Relaxed point defects in SbBi3S6 (P21/m)

Each is one defect in a periodic cell, named by the atoms that it adds and removes. Nearby atoms may have rearranged, and its site needn't be the most stable one. Unless it was free, the lattice is the bulk crystal's, which may come from another functional.

One interstitial Sb atom (Bi18S36Sb7, charge +1), loosely relaxed in r2SCAN+rVV10:
61
Lattice="0.0498 0 11.1013 11.3398 0 0.1125 0 11.8833 0" pbc="T T T"
Bi 2.03 2.952 0.112
Bi 1.81 6.893 0.245
Bi 1.839 10.799 0.203
S 6.935 10.736 0.607
S 7.004 6.964 0.81
S 7.334 2.943 1.254
S 11.036 2.919 1.322
S 10.781 6.876 1.486
S 10.854 10.85 1.485
Bi 5.563 8.895 1.929
Bi 5.669 0.854 2.008
S 2.617 0.969 1.989
S 2.504 4.896 2.034
S 2.422 8.851 2.078
Bi 5.664 5.011 2.216
S 8.204 0.147 3.055
Sb 8.8 2.483 3.293
Bi 0.433 0.966 3.537
Bi 0.283 4.891 3.555
Bi 0.167 8.887 3.565
S 7.874 8.878 3.564
S 7.905 5.253 3.704
S 5.087 3.026 4.266
S 4.994 6.986 4.348
S 5.056 10.953 4.265
S 1.522 2.969 4.919
S 1.416 6.892 4.879
S 1.465 10.817 4.873
Sb 7.373 10.821 5.165
Sb 7.312 7.148 5.332
Sb 7.255 3.342 5.449
S 9.935 0.947 6.121
Sb 3.924 1.13 6.12
S 9.94 4.868 6.189
Sb 3.811 5.262 6.169
S 9.915 8.852 6.201
Sb 3.812 9.111 6.176
S 6.228 1.094 7.036
S 6.153 9.045 7.04
S 6.079 5.227 7.201
Bi 11.155 2.893 7.428
Bi 11.149 10.858 7.446
Bi 11.164 6.878 7.462
S 3.356 3.033 7.803
S 3.254 7.118 7.822
S 3.282 11.029 7.785
S 8.906 2.911 9.048
S 8.889 6.884 9.04
S 8.904 10.855 9.018
Bi 5.689 3.076 9.051
Bi 5.707 10.938 9.237
Bi 5.721 7.021 9.376
S 0.671 0.914 9.536
S 0.664 4.93 9.527
S 0.596 8.872 9.582
S 4.583 1.132 10.536
S 4.26 9.017 10.51
S 4.494 4.994 10.57
Bi 9.675 0.922 10.771
Bi 9.665 4.889 10.778
Bi 9.573 8.857 10.824

One interstitial Sb atom (Bi18S36Sb7, charge +3), relaxed in r2SCAN+rVV10:
61
Lattice="0.0498 0 11.1013 11.3398 0 0.1125 0 11.8833 0" pbc="T T T"
Bi 1.784 7.053 0.171
Bi 1.774 10.771 0.181
S 7.118 2.953 0.733
S 7.088 6.944 0.767
S 7.083 10.856 0.769
S 10.725 2.97 1.463
S 10.781 6.934 1.478
S 10.769 10.899 1.502
Bi 5.88 0.981 2.021
Bi 5.891 4.944 2.03
S 2.267 0.983 2.09
S 2.278 4.939 2.077
S 2.415 8.908 2.063
Bi 5.714 8.904 2.071
Sb 3.001 2.958 3.377
S 8.017 8.902 3.537
S 8.127 0.966 3.559
S 8.135 4.966 3.557
Bi 0.172 8.929 3.617
Bi 11.219 0.873 3.666
Bi 11.242 5.113 3.66
S 5.146 6.92 4.266
S 5.148 10.9 4.262
S 5.511 2.984 4.36
S 1.393 6.927 4.843
S 1.386 10.943 4.843
S 1.115 3.011 4.887
Sb 7.441 6.969 5.23
Sb 7.439 10.819 5.234
Sb 7.761 2.952 5.279
Sb 3.995 8.932 6.047
Sb 4.045 0.981 6.203
Sb 4.037 5.003 6.201
S 9.944 8.89 6.24
S 9.947 0.928 6.292
S 9.967 4.951 6.284
S 6.28 8.918 6.994
S 6.338 0.997 7.077
S 6.329 4.962 7.086
Bi 11.245 6.926 7.416
Bi 11.253 10.856 7.41
Bi 11.087 2.942 7.699
S 3.389 6.938 7.745
S 3.394 10.918 7.738
S 3.337 2.976 7.79
S 8.954 6.952 9.026
S 8.954 10.871 9.028
S 8.878 2.968 9.069
Bi 5.628 2.984 9.292
Bi 5.696 6.926 9.302
Bi 5.7 10.924 9.303
S 0.575 0.963 9.607
S 0.579 4.96 9.598
S 0.631 8.914 9.672
S 4.357 8.94 10.521
S 4.378 0.997 10.578
S 4.38 4.988 10.575
Bi 9.472 8.907 10.795
Bi 9.519 0.948 10.864
Bi 9.528 4.984 10.86
Bi 1.686 2.964 11.115

One interstitial Sb atom (Bi18S36Sb7, charge +5), loosely relaxed in r2SCAN+rVV10:
61
Lattice="0.0498 0 11.1013 11.3398 0 0.1125 0 11.8833 0" pbc="T T T"
Bi 1.755 2.855 0.333
Bi 1.872 6.914 0.376
Bi 1.826 10.832 0.414
S 7.11 2.938 0.67
S 7.022 10.884 0.748
S 7.062 6.953 0.779
Sb 9.178 0.917 1.185
S 10.797 6.871 1.619
S 10.758 2.886 1.712
S 10.792 10.9 1.793
Bi 5.693 1.007 2.022
Bi 5.823 4.937 2.017
Bi 5.667 8.915 2.015
S 2.4 4.825 2.139
S 2.492 0.959 2.209
S 2.454 8.918 2.178
S 8.191 0.978 3.43
S 8.015 8.864 3.533
Bi 0.226 4.95 3.575
S 8.092 4.983 3.572
Bi 0.391 0.956 3.752
Bi 0.162 8.816 3.824
S 5.148 2.955 4.211
S 5.122 6.909 4.216
S 5.18 10.947 4.247
S 1.525 2.995 4.993
S 1.389 6.81 5.039
S 1.47 10.813 5.054
Sb 7.434 6.94 5.163
Sb 7.353 3.167 5.271
Sb 7.434 10.672 5.254
Sb 3.92 5.095 5.968
Sb 4.038 0.983 6.064
Sb 3.941 8.955 6.063
S 10.007 8.785 6.296
S 10.045 0.991 6.619
S 9.812 4.757 6.815
S 6.215 4.909 6.934
S 6.279 8.983 6.948
S 6.293 1.021 7.117
Bi 0.476 2.948 7.479
Bi 11.37 10.707 7.582
S 3.345 3.002 7.707
S 3.438 6.967 7.709
S 3.36 10.888 7.732
Bi 11.257 6.944 7.775
S 8.891 3.891 8.445
S 8.853 10.439 8.874
Bi 9.094 1.111 9.094
S 8.997 7.063 9.229
Bi 5.609 10.908 9.223
Bi 5.535 2.999 9.266
Bi 5.688 6.937 9.358
S 0.335 0.985 9.617
S 0.659 4.926 9.753
S 0.642 8.896 9.803
S 4.359 8.911 10.531
S 4.298 1.013 10.56
S 4.338 5.023 10.581
Bi 9.61 5.105 10.924
Bi 9.566 8.961 11.006

One interstitial Sb atom (Bi18S36Sb7, charge -1), loosely relaxed in r2SCAN+rVV10:
61
Lattice="0.0498 0 11.1013 11.3398 0 0.1125 0 11.8833 0" pbc="T T T"
Bi 1.798 3.058 0.181
Bi 1.774 10.817 0.209
Bi 1.779 6.907 0.294
S 7.235 10.193 0.322
S 7.12 3.306 0.738
S 7.032 6.843 0.789
Sb 7.518 0.863 1.421
S 10.748 2.995 1.397
S 10.715 10.84 1.411
S 10.752 6.898 1.551
Bi 5.392 9.164 1.814
S 2.069 1.019 1.943
Bi 5.614 5.009 2.039
S 2.423 4.924 2.106
S 2.376 8.899 2.089
Bi 4.76 0.417 2.194
S 7.915 9.015 3.53
Bi 0.185 4.972 3.616
S 7.968 5.019 3.561
Bi 0.131 8.928 3.606
Bi 0.025 1.018 3.754
S 8.314 0.956 3.752
S 5.089 6.969 4.345
S 5.163 2.97 4.369
S 5.176 10.977 4.61
S 1.467 10.926 4.808
S 1.465 2.982 4.884
S 1.421 6.962 4.877
Sb 7.419 7.026 5.132
Sb 7.394 3.216 5.346
Sb 7.537 10.753 5.339
Sb 3.983 4.995 6.111
Sb 4.036 1.035 6.19
S 9.966 4.918 6.225
Sb 3.951 8.863 6.159
S 10 8.908 6.231
S 10.056 0.964 6.373
S 6.316 4.995 7.044
S 6.298 8.896 7.051
S 6.305 1.099 7.198
Bi 0.059 10.836 7.383
Bi 11.317 3.006 7.498
Bi 11.19 6.9 7.506
S 3.417 3.086 7.834
S 3.44 6.922 7.793
S 3.381 10.87 7.776
S 9.091 10.853 8.948
S 8.972 2.99 8.989
S 8.883 6.91 8.963
Bi 5.74 10.884 9.175
Bi 5.729 3.048 9.282
S 1.031 0.996 9.358
Bi 5.824 6.942 9.448
S 0.761 8.852 9.514
S 0.61 4.997 9.598
S 4.285 8.952 10.475
S 4.546 0.994 10.575
Bi 9.917 0.979 10.599
S 4.337 5.036 10.578
Bi 9.625 8.868 10.757
Bi 9.496 4.927 10.851

One interstitial Sb atom (Bi18S36Sb7, charge -3), loosely relaxed in r2SCAN+rVV10:
61
Lattice="0.0498 0 11.1013 11.3398 0 0.1125 0 11.8833 0" pbc="T T T"
S 7.396 2.921 0.342
Bi 1.827 6.947 0.327
Bi 1.787 10.898 0.265
Bi 1.852 2.933 0.35
S 7.258 10.95 0.498
S 7.209 7.051 0.567
S 10.792 2.975 1.548
S 10.783 6.947 1.528
S 10.792 10.873 1.507
Bi 5.188 5.635 1.845
Bi 5.333 8.622 1.829
Bi 5.1 11.79 1.794
S 2.381 0.967 2.135
S 2.428 4.963 2.146
S 2.41 8.931 2.144
Sb 5.797 2.69 2.157
S 8.454 0.514 3.412
S 8.079 5.244 3.422
S 7.976 8.82 3.551
Bi 0.035 0.978 3.749
Bi 0.151 8.937 3.706
Bi 0.123 4.989 3.775
Sb 7.395 2.991 4.504
S 5.248 11.013 4.523
S 5.108 6.866 4.566
S 4.854 3.121 4.727
S 1.44 3.022 4.907
S 1.478 6.976 4.911
S 1.463 10.911 4.895
Sb 7.675 10.822 5.11
Sb 7.514 6.94 5.204
Sb 4.009 1.04 6.246
Sb 3.972 8.983 6.234
S 10.037 4.916 6.314
Sb 3.917 5.029 6.272
S 10.065 8.894 6.317
S 10.089 0.987 6.361
S 6.287 8.941 7.131
S 6.302 1.067 7.191
S 6.221 5.001 7.225
Bi 0.047 2.961 7.487
Bi 11.302 6.904 7.586
Bi 11.363 10.885 7.594
S 3.309 2.976 7.921
S 3.333 7.12 7.896
S 3.369 10.874 7.875
S 9.104 2.987 8.995
S 9.013 6.931 9.016
S 9.052 10.886 8.991
Bi 5.74 2.989 9.179
Bi 5.785 6.997 9.208
Bi 5.85 10.949 9.232
S 0.639 8.889 9.65
S 0.706 0.992 9.654
S 0.701 4.974 9.67
S 4.377 0.973 10.483
S 4.359 5.052 10.489
S 4.358 8.977 10.517
Bi 9.507 0.964 10.876
Bi 9.598 4.932 10.865
Bi 9.538 8.905 10.88

One interstitial Sb atom (Bi18S36Sb7, charge +2, atomic moments summing to 0.6 μB), relaxed in r2SCAN+rVV10:
61
Lattice="0.0498 0 11.1013 11.3398 0 0.1125 0 11.8833 0" pbc="T T T"
Bi 1.992 2.935 0.145
Bi 1.799 6.888 0.245
Bi 1.821 10.808 0.215
S 6.921 10.76 0.616
S 7 6.962 0.81
S 7.294 2.961 1.2
S 10.937 2.916 1.367
S 10.778 6.881 1.497
S 10.844 10.854 1.495
Bi 5.57 8.904 1.949
Bi 5.672 0.854 2.011
S 2.601 0.962 2.012
S 2.498 4.887 2.043
S 2.436 8.852 2.07
Bi 5.647 5.03 2.213
S 8.192 0.232 3.068
Sb 8.816 2.566 3.18
S 7.895 8.916 3.545
Bi 0.442 0.947 3.588
Bi 0.304 4.923 3.583
Bi 0.187 8.889 3.556
S 7.895 5.248 3.693
S 5.114 3.03 4.289
S 5.01 6.994 4.327
S 5.074 10.952 4.273
S 1.525 2.976 4.939
S 1.438 6.9 4.901
S 1.487 10.816 4.891
Sb 7.386 10.835 5.197
Sb 7.339 7.183 5.297
Sb 7.248 3.366 5.508
S 9.941 0.941 6.13
Sb 3.927 1.117 6.111
Sb 3.812 5.211 6.097
S 9.922 4.872 6.202
S 9.918 8.85 6.197
Sb 3.839 9.085 6.176
S 6.246 1.108 7.023
S 6.188 9.042 7.031
S 6.141 5.136 7.092
Bi 11.151 2.896 7.441
Bi 11.149 10.856 7.447
Bi 11.151 6.882 7.477
S 3.361 3.039 7.785
S 3.327 7.043 7.795
S 3.303 11.013 7.783
S 8.888 2.915 9.037
S 8.887 6.898 9.04
S 8.894 10.843 9.009
Bi 5.659 3.053 9.083
Bi 5.705 10.94 9.235
Bi 5.725 6.999 9.406
S 0.659 0.922 9.554
S 0.648 4.915 9.554
S 0.603 8.868 9.591
S 4.532 1.123 10.542
S 4.293 8.972 10.48
S 4.471 4.977 10.575
Bi 9.641 0.91 10.74
Bi 9.633 4.909 10.762
Bi 9.582 8.864 10.832

One interstitial Sb atom (Bi18S36Sb7, charge +4, atomic moments summing to 0.7 μB), loosely relaxed in r2SCAN+rVV10:
61
Lattice="0.0498 0 11.1013 11.3398 0 0.1125 0 11.8833 0" pbc="T T T"
Bi 1.816 7.077 0.166
Bi 1.81 10.748 0.179
S 7.112 2.953 0.715
S 7.106 6.965 0.742
S 7.103 10.832 0.747
S 10.77 2.972 1.475
S 10.817 6.918 1.493
S 10.811 10.928 1.52
Bi 5.87 0.955 1.953
Bi 5.877 4.971 1.959
S 2.39 4.909 2.131
S 2.431 8.908 2.079
Bi 5.722 8.902 2.082
S 2.37 1.011 2.153
Sb 2.964 2.958 3.449
S 8.109 4.938 3.544
S 8.022 8.899 3.535
S 8.112 0.993 3.552
Bi 0.163 8.932 3.612
Bi 11.211 0.881 3.689
Bi 11.236 5.106 3.655
S 5.355 2.987 4.239
S 5.137 6.917 4.26
S 5.141 10.9 4.253
S 1.367 6.919 4.844
S 1.364 10.949 4.854
S 1.119 3.03 4.952
Sb 7.43 6.958 5.219
Sb 7.429 10.821 5.224
Sb 7.703 2.945 5.256
Sb 3.996 8.932 6.029
Sb 3.993 0.947 6.233
Sb 3.997 5.041 6.238
S 9.933 8.885 6.245
S 9.92 0.982 6.281
S 9.944 4.895 6.263
S 6.307 1.007 7.047
S 6.281 8.917 6.978
S 6.311 4.948 7.058
Bi 11.218 6.907 7.401
Bi 11.219 10.865 7.402
Bi 11.093 2.939 7.747
S 3.325 2.974 7.808
S 3.376 6.964 7.762
S 3.382 10.895 7.753
S 8.969 6.952 9.041
S 8.964 10.875 9.047
S 8.883 2.969 9.09
Bi 5.641 2.987 9.267
Bi 5.715 6.938 9.284
Bi 5.716 10.908 9.289
S 0.589 0.962 9.626
S 0.594 4.959 9.619
S 0.665 8.915 9.669
S 4.391 5.002 10.549
S 4.366 8.936 10.52
S 4.39 0.985 10.558
Bi 9.492 8.911 10.808
Bi 9.526 0.953 10.89
Bi 9.538 4.984 10.882
Bi 1.721 2.966 11.096

One interstitial Sb atom (Bi18S36Sb7, charge -2, atomic moments summing to 0.7 μB), loosely relaxed in r2SCAN+rVV10:
61
Lattice="0.0498 0 11.1013 11.3398 0 0.1125 0 11.8833 0" pbc="T T T"
Bi 1.836 2.937 0.298
S 7.413 2.891 0.261
Bi 1.804 6.946 0.32
Bi 1.798 10.844 0.3
S 7.186 6.97 0.613
S 7.172 10.773 0.638
S 10.785 2.947 1.518
S 10.778 6.924 1.537
S 10.796 10.849 1.526
Bi 4.966 0.112 1.804
Bi 5.037 5.656 1.828
Bi 5.725 8.825 1.817
S 2.35 0.988 2.129
S 2.371 4.922 2.12
Sb 6 2.847 2.205
S 2.449 8.894 2.153
S 8.367 0.613 3.436
S 8.09 5.286 3.502
S 8.043 8.855 3.565
Bi 0.207 8.915 3.659
Bi 0.086 4.977 3.8
Bi 11.345 0.962 3.897
S 5.223 10.942 4.473
S 5.13 6.948 4.555
S 4.864 3.121 4.709
Sb 7.405 3.094 4.68
S 1.432 2.997 4.89
S 1.475 6.932 4.92
S 1.457 10.909 4.912
Sb 7.64 10.896 5.118
Sb 7.528 6.998 5.242
Sb 3.999 1.004 6.228
Sb 3.936 5.05 6.247
Sb 3.96 8.957 6.229
S 10.03 4.889 6.328
S 10.048 8.876 6.302
S 10.067 0.979 6.357
S 6.308 1.024 7.138
S 6.255 5.008 7.176
S 6.261 8.965 7.165
Bi 0.077 2.947 7.465
Bi 11.269 6.904 7.582
Bi 11.302 10.848 7.572
S 3.311 2.976 7.87
S 3.328 7.1 7.904
S 3.364 10.89 7.878
S 9.136 2.95 8.978
S 8.985 6.917 9.023
S 8.991 10.866 9.019
Bi 5.742 2.981 9.125
Bi 5.758 6.999 9.205
Bi 5.793 10.917 9.216
S 0.712 0.954 9.643
S 0.706 4.957 9.642
S 0.64 8.886 9.65
S 4.366 1.019 10.463
S 4.363 5.003 10.464
S 4.391 8.959 10.564
Bi 9.6 0.967 10.841
Bi 9.609 4.894 10.833
Bi 9.554 8.878 10.88

One interstitial S atom (Bi18S37Sb6, charge +2), loosely relaxed in r2SCAN+rVV10:
61
Lattice="0.0498 0 11.1013 11.3398 0 0.1125 0 11.8833 0" pbc="T T T"
Bi 1.997 10.845 0.146
Bi 1.819 2.994 0.235
Bi 1.852 6.903 0.281
S 6.984 2.948 0.841
S 7.076 6.921 0.781
S 6.672 10.845 0.871
S 11.054 10.878 1.4
S 10.807 2.949 1.519
S 10.829 6.926 1.519
Bi 5.671 4.966 1.936
S 8.346 11.495 1.893
Bi 5.282 1.137 2.038
S 2.487 0.973 2.063
S 2.495 4.936 2.089
S 2.532 8.896 2.077
Bi 5.564 8.751 2.217
S 7.9 0.828 3.475
S 7.974 5.099 3.52
Bi 0.245 4.954 3.593
Bi 0.282 8.933 3.586
S 7.945 8.878 3.558
Bi 0.249 0.986 3.698
S 5.088 3.014 4.203
S 5.042 10.83 4.291
S 5.071 6.948 4.398
S 1.484 2.979 4.912
S 1.475 6.939 4.902
S 1.491 10.9 4.943
Sb 7.339 3.33 5.223
Sb 7.45 7.01 5.204
Sb 7.332 10.817 5.275
Sb 3.921 1.045 6.142
Sb 3.917 8.849 6.096
S 9.933 0.974 6.206
S 9.941 4.909 6.202
Sb 3.879 4.967 6.183
S 9.943 8.857 6.197
S 6.299 4.893 6.948
S 6.26 1.011 6.979
S 6.227 8.935 7.062
Bi 11.206 2.954 7.466
Bi 11.193 6.907 7.462
Bi 11.138 10.864 7.473
S 3.414 2.99 7.813
S 3.425 6.869 7.817
S 3.356 10.938 7.762
S 8.939 2.997 9.03
Bi 5.68 10.972 9.006
S 8.962 6.937 9.065
S 8.898 10.883 9.081
Bi 5.795 3.013 9.339
Bi 5.813 6.996 9.393
S 0.804 0.966 9.496
S 0.638 4.941 9.623
S 0.691 8.891 9.576
S 4.396 1.084 10.486
S 4.406 4.992 10.505
S 4.525 8.977 10.514
Bi 9.787 1.034 10.726
Bi 9.691 8.891 10.827
Bi 9.614 4.945 10.861

One interstitial S atom (Bi18S37Sb6, charge +4), loosely relaxed in r2SCAN+rVV10:
61
Lattice="0.0498 0 11.1013 11.3398 0 0.1125 0 11.8833 0" pbc="T T T"
Bi 1.797 7.087 0.223
Bi 1.797 10.747 0.226
S 7.116 2.948 0.701
S 7.094 6.954 0.715
S 7.093 10.829 0.716
S 10.777 2.98 1.485
S 10.803 6.913 1.523
S 10.807 10.947 1.557
Bi 5.859 0.983 1.979
Bi 5.864 4.932 1.983
Bi 5.744 8.9 2.027
S 2.431 8.912 2.113
S 2.443 1.261 2.324
S 2.453 4.694 2.281
S 2.663 2.981 3.428
S 8.147 0.94 3.532
S 8.14 4.978 3.533
S 8.033 8.893 3.53
Bi 0.145 8.934 3.643
Bi 11.13 0.874 3.717
Bi 11.135 5.118 3.688
S 5.406 2.967 4.235
S 5.159 6.905 4.241
S 5.161 10.904 4.233
S 1.149 3.04 4.846
S 1.371 6.916 4.815
S 1.371 10.957 4.828
Sb 7.62 2.94 5.217
Sb 7.44 6.964 5.216
Sb 7.437 10.806 5.217
Sb 3.989 8.928 6.025
Sb 4.031 0.985 6.108
Sb 4.036 4.99 6.115
S 9.967 0.953 6.302
S 10.004 4.923 6.286
S 9.967 8.893 6.269
S 6.31 1.008 7.04
S 6.275 8.913 6.981
S 6.31 4.937 7.052
Bi 11.294 6.919 7.4
Bi 11.288 10.865 7.409
S 3.323 2.971 7.742
S 3.38 6.927 7.696
S 3.385 10.917 7.69
Bi 11.117 2.936 7.766
S 9.026 6.961 9.047
S 8.911 2.97 9.087
S 9.019 10.882 9.054
Bi 5.582 2.978 9.24
Bi 5.659 6.92 9.266
Bi 5.662 10.916 9.261
S 0.614 4.959 9.643
S 0.611 0.97 9.658
S 0.705 8.921 9.753
S 4.33 8.933 10.51
S 4.35 0.982 10.569
S 4.349 4.99 10.565
Bi 9.452 8.914 10.818
Bi 9.528 0.964 10.906
Bi 9.535 4.98 10.889
Bi 1.732 2.972 11.099

One interstitial S atom (Bi18S37Sb6, charge -2), loosely relaxed in r2SCAN+rVV10:
61
Lattice="0.0498 0 11.1013 11.3398 0 0.1125 0 11.8833 0" pbc="T T T"
Bi 2.126 2.968 0.148
Bi 1.828 10.888 0.349
Bi 1.821 6.914 0.358
S 7.024 6.981 0.723
S 7.019 10.813 0.72
S 7.03 2.966 0.855
S 11.1 2.935 1.172
S 10.767 6.903 1.516
S 10.77 10.901 1.513
Bi 5.656 8.902 1.91
S 2.538 1.016 2.065
Bi 5.648 0.98 2.056
S 2.501 4.886 2.074
Bi 5.659 4.958 2.052
S 2.422 8.902 2.145
S 9.576 2.965 3.4
S 7.912 8.914 3.547
S 7.865 0.643 3.586
S 7.881 5.309 3.602
Bi 0.152 1.06 3.689
Bi 0.117 4.911 3.724
Bi 0.183 8.921 3.758
S 5.243 2.964 4.09
S 4.967 7.03 4.365
S 4.974 10.811 4.372
S 1.502 2.991 4.931
Sb 7.673 2.98 4.995
S 1.482 7.036 5.009
S 1.471 10.822 4.999
Sb 7.301 7.057 5.245
Sb 7.305 10.78 5.229
Sb 3.822 8.952 6.087
S 9.995 0.944 6.228
Sb 3.967 0.999 6.202
Sb 3.968 5.011 6.19
S 9.995 4.949 6.257
S 9.898 8.88 6.263
S 6.255 0.979 7.108
S 6.257 4.992 7.097
S 6.099 8.916 7.127
Bi 11.23 2.942 7.521
Bi 11.228 6.957 7.549
Bi 11.213 10.838 7.534
S 3.402 2.986 7.829
S 3.316 6.859 7.815
S 3.309 10.989 7.81
S 8.957 2.961 9.032
S 8.928 6.914 9.063
S 8.921 10.878 9.057
Bi 5.778 2.986 9.237
Bi 5.7 6.96 9.23
Bi 5.708 10.888 9.232
S 0.664 0.917 9.533
S 0.676 4.983 9.541
S 0.604 8.897 9.656
S 4.464 1.02 10.491
S 4.453 4.972 10.506
S 4.286 8.933 10.502
Bi 9.684 0.994 10.853
Bi 9.694 4.909 10.851
Bi 9.546 8.895 10.863

One interstitial S atom (Bi18S37Sb6, charge -4), loosely relaxed in r2SCAN+rVV10:
61
Lattice="0.0498 0 11.1013 11.3398 0 0.1125 0 11.8833 0" pbc="T T T"
Bi 1.912 3.075 0.298
Bi 1.888 6.974 0.315
Bi 1.837 10.948 0.389
S 7.182 3.271 0.928
S 7.034 6.733 0.98
S 10.796 3.06 1.586
S 10.781 6.963 1.602
S 10.765 10.954 1.556
Bi 5.547 0.631 1.808
Bi 5.565 9.301 1.824
Bi 5.564 4.925 2.029
S 2.405 1.051 2.171
S 2.409 5.003 2.216
S 2.377 8.952 2.187
S 7.954 9.084 3.413
S 7.93 0.871 3.461
Bi 0.147 5.026 3.616
Bi 0.128 1.068 3.661
S 7.95 4.911 3.656
Bi 0.09 8.978 3.668
S 5.073 2.88 4.372
S 5.083 7.021 4.352
S 5.038 10.893 4.498
S 1.43 10.966 4.817
S 1.441 3.036 4.908
S 1.423 7.024 4.909
Sb 7.435 10.861 5.102
Sb 7.355 2.912 5.218
Sb 7.33 6.835 5.255
Sb 3.942 1.14 6.169
Sb 3.969 5.008 6.215
Sb 3.939 8.877 6.169
S 10.063 1.033 6.334
S 10.012 4.968 6.322
S 10.037 8.916 6.338
S 6.354 4.985 6.992
S 6.211 1.018 7.174
S 6.205 8.897 7.197
Bi 0.093 10.914 7.415
Bi 11.365 3.025 7.532
Bi 11.333 6.929 7.536
S 3.188 10.885 7.711
S 3.414 3.101 7.83
S 3.381 6.859 7.844
S 9.243 10.95 9.005
S 9.037 3.066 9.08
S 9.015 6.954 9.085
Bi 5.536 10.934 9.118
S 0.891 1.065 9.535
S 0.869 8.922 9.564
Bi 5.997 2.84 9.691
S 0.654 4.997 9.704
Bi 5.921 7.108 9.654
S 4.11 1.132 10.518
S 4.081 8.81 10.56
S 4.342 4.911 10.678
S 7.089 9.359 10.718
S 7.142 0.539 10.756
Bi 9.802 1.07 10.767
Bi 9.769 8.95 10.764
Bi 9.527 4.993 10.98

One interstitial S atom (Bi18S37Sb6, charge +3, atomic moments summing to 0.7 μB), loosely relaxed in r2SCAN+rVV10:
61
Lattice="0.0498 0 11.1013 11.3398 0 0.1125 0 11.8833 0" pbc="T T T"
Bi 1.996 10.84 0.166
Bi 1.815 2.997 0.251
Bi 1.847 6.893 0.277
S 6.978 2.941 0.836
S 7.055 6.925 0.809
S 6.679 10.847 0.855
S 11.062 10.87 1.434
S 10.805 2.952 1.528
S 10.83 6.927 1.527
Bi 5.655 4.948 1.948
S 8.329 11.438 1.918
Bi 5.256 1.138 2.025
S 2.499 0.981 2.07
S 2.493 4.937 2.093
S 2.534 8.882 2.082
Bi 5.519 8.745 2.223
S 7.949 0.822 3.424
S 7.982 5.087 3.503
S 7.938 8.886 3.542
Bi 0.249 4.958 3.607
Bi 0.282 8.929 3.609
Bi 0.254 0.985 3.717
S 5.099 2.998 4.201
S 5.026 10.849 4.247
S 5.084 6.948 4.351
S 1.486 2.986 4.93
S 1.471 6.938 4.926
S 1.491 10.895 4.958
Sb 7.353 3.335 5.235
Sb 7.461 6.977 5.181
Sb 7.276 10.769 5.285
Sb 3.926 1.069 6.122
Sb 3.906 8.873 6.064
S 9.934 0.978 6.201
S 9.923 4.903 6.22
Sb 3.882 4.967 6.171
S 9.919 8.87 6.21
S 6.314 4.9 6.925
S 6.276 1.006 6.951
S 6.259 8.976 6.989
Bi 11.205 2.953 7.466
Bi 11.174 6.91 7.476
Bi 11.134 10.869 7.481
S 3.358 10.935 7.735
S 3.43 2.994 7.801
S 3.486 6.902 7.782
Bi 5.665 10.988 8.993
S 8.945 2.975 9.06
S 8.953 6.938 9.084
S 8.896 10.901 9.095
Bi 5.811 3.014 9.337
Bi 5.846 6.998 9.435
S 0.768 0.966 9.54
S 0.635 4.939 9.629
S 0.696 8.898 9.578
S 4.393 1.081 10.464
S 4.416 5.002 10.484
S 4.535 8.994 10.503
Bi 9.767 1.028 10.748
Bi 9.703 8.893 10.833
Bi 9.622 4.947 10.884

One interstitial S atom (Bi18S37Sb6, charge +1, atomic moments summing to 0.6 μB), loosely relaxed in r2SCAN+rVV10:
61
Lattice="0.0498 0 11.1013 11.3398 0 0.1125 0 11.8833 0" pbc="T T T"
Bi 1.976 10.86 0.169
Bi 1.853 2.984 0.276
Bi 1.851 6.903 0.286
S 7.139 2.976 0.72
S 7.053 6.887 0.785
S 6.537 10.877 0.853
S 11.024 10.886 1.417
S 10.819 2.967 1.54
S 10.824 6.939 1.527
S 8.247 11.42 1.798
Bi 5.235 1.36 1.907
Bi 5.674 4.867 1.902
S 2.455 0.947 2.075
S 2.501 4.959 2.107
S 2.51 8.902 2.089
Bi 5.527 8.733 2.183
S 7.933 0.846 3.44
S 7.986 5.022 3.527
S 7.937 8.87 3.524
Bi 0.242 4.968 3.613
Bi 0.269 8.939 3.623
Bi 0.205 0.994 3.698
S 5.11 2.983 4.345
S 5.045 10.828 4.295
S 5.074 6.909 4.362
S 1.488 2.977 4.891
S 1.478 6.956 4.915
S 1.47 10.913 4.957
Sb 7.438 6.99 5.175
Sb 7.344 10.84 5.202
Sb 7.408 3.265 5.251
Sb 3.955 1.064 6.114
Sb 3.936 8.876 6.099
S 9.949 0.995 6.232
S 9.977 4.927 6.228
Sb 3.915 4.961 6.161
S 9.944 8.867 6.227
S 6.271 0.984 7.019
S 6.317 4.91 6.962
S 6.25 8.904 7.05
Bi 11.244 2.967 7.494
Bi 11.217 6.927 7.502
Bi 11.137 10.877 7.502
S 3.422 2.988 7.797
S 3.42 6.876 7.817
S 3.361 10.903 7.761
S 8.987 3.009 9.017
Bi 5.681 10.932 9.006
S 8.968 6.947 9.078
S 8.891 10.901 9.111
Bi 5.816 3.009 9.283
Bi 5.785 6.972 9.378
S 0.8 0.986 9.531
S 0.654 4.938 9.635
S 0.664 8.907 9.605
S 4.383 1.105 10.436
S 4.406 4.957 10.504
S 4.483 8.928 10.521
Bi 9.769 1.049 10.77
Bi 9.613 4.953 10.867
Bi 9.658 8.902 10.868
